Relaxed structures: Pm-3n Nb3Ge(110) on F-43m AlSb(110)

2 cells of Nb3Ge(110) on 3 of AlSb(110), with [1-10] along [1-1-2]; the film is strained by +4.0% and +4.0% in the plane and −3.0% along its normal. The learned potential PET-MAD placed the film on the substrate, for up to three pairs of terminations. DFT then relaxed up to 6 Å on each side of the interface, with the rest of the substrate held and the rest of the film rigid, and the same atoms of each slab alone.

The interface (33 Al, 16 Ge, 48 Nb and 33 Sb atoms), relaxed in r2SCAN+rVV10:
130
Lattice="4.3594 6.1652 0 -8.7189 6.1652 0 0 0 50.4" pbc="T T F"
Sb -2.184 1.735 7.336
Sb -6.543 7.9 7.336
Sb -2.184 7.9 7.336
Al -0.007 0.486 8.146
Al -4.366 6.652 8.146
Al -0.007 6.652 8.146
Al -2.177 3.056 9.664
Al -6.537 9.221 9.664
Al -2.177 9.221 9.664
Sb -4.357 4.606 9.802
Sb 0.002 4.606 9.802
Sb -4.357 10.772 9.802
Sb -2.178 1.57 11.917
Sb -6.538 7.736 11.917
Sb -2.178 7.736 11.917
Al -0.001 0.02 11.962
Al -4.36 6.186 11.962
Al -0.001 6.186 11.962
Al -2.18 3.083 14.119
Al 2.18 3.083 14.119
Sb -4.359 4.624 14.119
Sb 0 4.624 14.119
Al -2.18 9.248 14.119
Sb -4.359 10.789 14.119
Al 0 0 16.299
Sb -2.18 1.541 16.299
Al -4.359 6.165 16.299
Al 0 6.165 16.299
Sb -6.539 7.707 16.299
Sb -2.18 7.707 16.299
Al -2.18 3.083 18.479
Al 2.18 3.083 18.479
Sb -4.359 4.624 18.479
Sb 0 4.624 18.479
Al -2.18 9.248 18.479
Sb -4.359 10.789 18.479
Al 0 0 20.658
Sb -2.18 1.541 20.658
Al -4.359 6.165 20.658
Al 0 6.165 20.658
Sb -6.539 7.707 20.658
Sb -2.18 7.707 20.658
Al -2.18 3.083 22.838
Al 2.18 3.083 22.838
Sb -4.359 4.624 22.838
Sb 0 4.624 22.838
Al -2.18 9.248 22.838
Sb -4.359 10.789 22.838
Sb 2.166 7.591 24.871
Al -4.395 6.291 24.964
Sb -2.149 7.758 25.037
Al -4.372 12.258 25.042
Al -0.035 6.105 25.084
Sb -6.634 7.727 25.064
Al -2.383 3.36 26.649
Al -2.002 9.522 27.059
Sb -4.484 10.498 27.099
Sb -4.334 5.074 27.296
Sb -0.027 4.532 27.426
Al -6.533 8.868 27.519
Sb -0.102 1.007 28.455
Sb 1.207 7.768 28.512
Sb -1.97 8.182 29.325
Al 2.522 5.218 29.433
Al -6.144 6.799 29.383
Al -1.875 3.85 29.504
Nb -0.13 5.999 30.038
Nb -4.625 9.171 29.951
Nb 0.926 2.993 30.058
Nb -3.67 5.834 30.097
Nb -1.71 1.383 31.053
Nb -3.963 2.878 31.11
Nb -6.108 4.422 31.114
Nb -8.288 5.966 31.069
Nb 2.064 4.391 31.916
Nb -5.491 7.545 31.871
Nb -1.161 4.469 31.958
Nb -2.333 7.396 31.953
Ge -3.956 9.791 32.738
Ge 0.453 2.161 32.76
Ge -3.923 5.195 32.81
Ge 0.411 6.718 32.773
Nb -2.318 2.873 33.601
Nb -6.678 5.97 33.579
Nb 3.172 5.987 33.604
Nb -1.242 9.049 33.59
Nb 0.424 4.432 34.55
Nb -3.933 7.527 34.528
Nb -6.105 9.07 34.538
Nb -1.761 5.971 34.553
Nb -0.121 1.333 35.416
Nb -4.48 4.416 35.416
Nb 0.981 7.518 35.416
Nb -3.378 10.601 35.416
Ge -1.749 3.656 36.273
Ge 2.613 5.197 36.275
Ge -6.108 6.739 36.273
Ge -1.747 8.279 36.275
Nb 0.981 2.897 37.133
Nb -3.379 5.979 37.133
Nb -0.122 5.955 37.133
Nb -4.481 9.038 37.133
Nb -1.749 1.344 38.034
Nb -3.931 2.887 38.035
Nb -6.109 4.426 38.034
Nb -8.29 5.97 38.035
Nb 2.051 4.406 38.974
Nb -1.187 4.453 38.974
Nb -5.547 7.535 38.974
Nb -2.308 7.488 38.974
Ge 0.446 2.137 39.789
Ge -3.914 5.219 39.789
Ge 0.417 6.719 39.786
Ge -3.942 9.802 39.786
Nb -2.369 2.784 40.645
Nb -6.729 5.867 40.645
Nb 3.228 6.078 40.648
Nb -1.131 9.16 40.648
Nb 0.432 4.431 41.567
Nb -1.746 5.971 41.569
Nb -3.927 7.513 41.567
Nb -6.106 9.054 41.569
Nb -0.042 1.46 42.47
Nb -4.402 4.542 42.47
Nb 0.907 7.413 42.468
Nb -3.453 10.495 42.468
Ge -1.787 3.611 43.07
Ge 2.65 5.251 43.07
Ge -6.146 6.693 43.07
Ge -1.71 8.334 43.07

The strained slab of Pm-3n Nb3Ge(110) alone (16 Ge and 48 Nb atoms), relaxed in r2SCAN+rVV10:
64
Lattice="4.3594 6.1652 0 -8.7189 6.1652 0 0 0 25.92" pbc="T T F"
Nb 0.74 2.62 6.588
Nb -3.62 5.703 6.588
Nb -0.035 6.149 6.588
Nb -4.394 9.232 6.588
Nb -1.828 1.303 7.514
Nb -4.008 2.843 7.514
Nb -6.187 4.385 7.514
Nb -8.368 5.926 7.514
Nb 1.915 4.284 8.049
Nb -1.212 4.487 8.048
Nb -2.444 7.366 8.049
Nb -5.571 7.569 8.048
Ge 0.382 2.116 9.152
Ge -3.977 5.199 9.152
Ge 0.321 6.654 9.152
Ge -4.039 9.736 9.152
Nb -2.361 2.86 9.861
Nb -6.721 5.942 9.861
Nb 3.064 5.909 9.862
Nb -1.296 8.992 9.862
Nb 0.352 4.385 10.847
Nb -1.828 5.926 10.847
Nb -4.008 7.468 10.847
Nb -6.188 9.009 10.847
Nb -0.199 1.292 11.704
Nb -4.559 4.375 11.704
Nb 0.903 7.477 11.704
Nb -3.457 10.559 11.704
Ge -1.827 3.615 12.561
Ge 2.534 5.155 12.563
Ge -6.187 6.697 12.561
Ge -1.826 8.238 12.563
Nb 0.902 2.855 13.421
Nb -3.458 5.938 13.421
Nb -0.201 5.914 13.42
Nb -4.56 8.997 13.42
Nb -1.828 1.302 14.322
Nb -4.009 2.846 14.323
Nb -6.187 4.385 14.322
Nb -8.369 5.928 14.323
Nb -1.266 4.412 15.262
Nb 1.972 4.364 15.262
Nb -2.387 7.447 15.262
Nb -5.626 7.494 15.262
Ge 0.367 2.095 16.076
Ge -3.992 5.178 16.076
Ge 0.339 6.678 16.074
Ge -4.021 9.761 16.074
Nb -2.448 2.743 16.933
Nb -6.808 5.825 16.933
Nb 3.149 6.036 16.936
Nb -1.21 9.119 16.936
Nb 0.354 4.389 17.855
Nb -1.825 5.93 17.857
Nb -4.006 7.472 17.855
Nb -6.185 9.012 17.857
Nb -0.121 1.419 18.758
Nb -4.481 4.501 18.758
Nb 0.828 7.371 18.756
Nb -3.531 10.454 18.756
Ge -1.865 3.569 19.357
Ge 2.571 5.21 19.357
Ge -6.225 6.652 19.357
Ge -1.788 8.293 19.357

The interface (33 Al, 16 Ge, 48 Nb and 33 Sb atoms), relaxed in r2SCAN+rVV10:
130
Lattice="4.3594 6.1652 0 -8.7189 6.1652 0 0 0 50.4" pbc="T T F"
Sb -2.184 1.735 6.906
Sb -6.543 7.9 6.906
Sb -2.184 7.9 6.906
Al -0.007 0.486 7.716
Al -4.366 6.652 7.716
Al -0.007 6.652 7.716
Al -2.177 3.056 9.234
Al -6.537 9.221 9.234
Al -2.177 9.221 9.234
Sb -4.357 4.606 9.372
Sb 0.002 4.606 9.372
Sb -4.357 10.772 9.372
Al -0.001 0.02 11.532
Sb -2.178 1.57 11.487
Al -4.36 6.186 11.532
Al -0.001 6.186 11.532
Sb -6.538 7.736 11.487
Sb -2.178 7.736 11.487
Al -2.18 3.083 13.689
Al 2.18 3.083 13.689
Sb -4.359 4.624 13.689
Sb 0 4.624 13.689
Al -2.18 9.248 13.689
Sb -4.359 10.789 13.689
Al 0 0 15.869
Sb -2.18 1.541 15.869
Al -4.359 6.165 15.869
Al 0 6.165 15.869
Sb -6.539 7.707 15.869
Sb -2.18 7.707 15.869
Al -2.18 3.083 18.049
Al 2.18 3.083 18.049
Sb -4.359 4.624 18.049
Sb 0 4.624 18.049
Al -2.18 9.248 18.049
Sb -4.359 10.789 18.049
Al 0 0 20.228
Sb -2.18 1.541 20.228
Al -4.359 6.165 20.228
Al 0 6.165 20.228
Sb -6.539 7.707 20.228
Sb -2.18 7.707 20.228
Al -2.18 3.083 22.408
Al 2.18 3.083 22.408
Sb -4.359 4.624 22.408
Sb 0 4.624 22.408
Al -2.18 9.248 22.408
Sb -4.359 10.789 22.408
Sb -2.111 1.512 24.494
Al -0.004 6.301 24.467
Sb -6.572 7.577 24.487
Sb -2.221 7.752 24.598
Al -4.34 6.095 24.682
Al -4.383 12.143 24.749
Al -2.239 3.347 26.397
Al 2.022 2.955 26.621
Sb 0.023 4.752 26.601
Sb -4.444 4.662 27.028
Al -2.306 8.957 27.015
Sb -4.529 10.588 27.133
Sb -7.078 6.891 28.182
Sb -1.474 1.623 28.262
Al -3.041 6.972 28.689
Al 0.344 5.837 29.017
Al 3.069 5.467 29.804
Sb -1.178 8.901 29.757
Ge -1.336 3.985 30.016
Ge -5.39 7.344 30.06
Nb -3.831 5.013 30.445
Nb 0.465 1.909 30.509
Nb -2.957 11.058 30.542
Nb 1.366 7.853 30.576
Nb -1.243 6.421 31.424
Nb 0.908 4.817 31.529
Nb -3.345 8.035 31.581
Nb -5.581 9.508 31.68
Nb 3.73 6.449 32.315
Nb -1.852 3.255 32.437
Nb -6.168 6.34 32.367
Nb -0.615 9.616 32.414
Ge -3.397 5.661 33.23
Ge 0.903 2.52 33.256
Ge 0.927 7.162 33.257
Ge -3.364 10.32 33.271
Nb -0.697 4.903 34.099
Nb 2.568 4.901 34.073
Nb -5.056 7.943 34.09
Nb -1.769 7.947 34.067
Nb -1.229 1.8 35.018
Nb -3.414 3.342 35.005
Nb -5.587 4.879 35.025
Nb -7.772 6.421 35.027
Nb 1.502 3.345 35.898
Nb -2.858 6.428 35.898
Nb 0.4 6.409 35.898
Nb -3.959 9.491 35.898
Ge -1.226 4.106 36.758
Ge 3.131 5.648 36.756
Ge -5.586 7.189 36.758
Ge -1.228 8.731 36.756
Nb 0.398 1.782 37.615
Nb -3.961 4.865 37.615
Nb 1.501 7.971 37.616
Nb -2.858 11.054 37.616
Nb 0.942 4.875 38.488
Nb -1.23 6.407 38.488
Nb -3.417 7.958 38.488
Nb -5.589 9.49 38.488
Nb -1.763 3.353 39.481
Nb -6.122 6.435 39.481
Nb 3.694 6.449 39.453
Nb -0.666 9.532 39.453
Ge 0.945 2.558 40.221
Ge -3.414 5.64 40.221
Ge 0.94 7.177 40.21
Ge -3.419 10.26 40.21
Nb 2.513 4.781 41.101
Nb -1.847 7.863 41.101
Nb -0.611 4.98 41.297
Nb -4.971 8.063 41.297
Nb -1.248 1.749 41.953
Nb -3.448 3.306 41.95
Nb -5.607 4.831 41.953
Nb -7.808 6.389 41.95
Nb 1.477 3.326 42.793
Nb -2.882 6.408 42.793
Nb 0.582 6.673 42.895
Nb -3.777 9.756 42.895
Ge 3.107 5.623 43.525
Ge -1.253 8.705 43.525

The strained slab of Pm-3n Nb3Ge(110) alone (16 Ge and 48 Nb atoms), relaxed in r2SCAN+rVV10:
64
Lattice="4.3594 6.1652 0 -8.7189 6.1652 0 0 0 26.88" pbc="T T F"
Ge -1.266 4.081 6.651
Ge -5.626 7.164 6.651
Nb 0.563 2.043 7.338
Nb -3.796 5.126 7.338
Nb 1.436 7.913 7.443
Nb -2.923 10.996 7.443
Nb 0.885 4.828 8.282
Nb -1.271 6.353 8.282
Nb -3.474 7.911 8.282
Nb -5.63 9.435 8.282
Nb 3.711 6.483 8.951
Nb -0.649 9.565 8.951
Nb -1.877 3.205 9.099
Nb -6.237 6.288 9.099
Ge 0.897 2.507 9.979
Ge -3.463 5.59 9.979
Ge 0.918 7.16 9.996
Ge -3.441 10.242 9.995
Nb -0.725 4.84 10.749
Nb 2.569 4.873 10.735
Nb -5.084 7.923 10.749
Nb -1.79 7.956 10.735
Nb -1.253 1.77 11.717
Nb -3.439 3.316 11.717
Nb -5.613 4.852 11.717
Nb -7.799 6.399 11.717
Nb 1.476 3.324 12.582
Nb -2.884 6.406 12.582
Nb 0.374 6.387 12.582
Nb -3.986 9.47 12.582
Ge -1.252 4.085 13.441
Ge 3.105 5.627 13.439
Ge -5.612 7.167 13.441
Ge -1.254 8.709 13.439
Nb 0.372 1.761 14.299
Nb -3.987 4.843 14.299
Nb 1.475 7.95 14.299
Nb -2.884 11.033 14.299
Nb 0.916 4.854 15.171
Nb -1.256 6.386 15.171
Nb -3.443 7.936 15.171
Nb -5.615 9.468 15.171
Nb 3.668 6.428 16.136
Nb -0.692 9.51 16.136
Nb -1.789 3.331 16.164
Nb -6.148 6.414 16.164
Ge 0.919 2.536 16.904
Ge -3.44 5.619 16.904
Ge 0.914 7.155 16.893
Ge -3.445 10.238 16.893
Nb 2.486 4.759 17.784
Nb -1.873 7.842 17.784
Nb -0.637 4.958 17.98
Nb -4.997 8.041 17.98
Nb -1.274 1.727 18.636
Nb -3.474 3.285 18.634
Nb -5.633 4.81 18.636
Nb -7.834 6.367 18.634
Nb 1.451 3.304 19.477
Nb -2.908 6.387 19.477
Nb 0.556 6.652 19.578
Nb -3.803 9.734 19.578
Ge 3.081 5.601 20.208
Ge -1.279 8.684 20.208
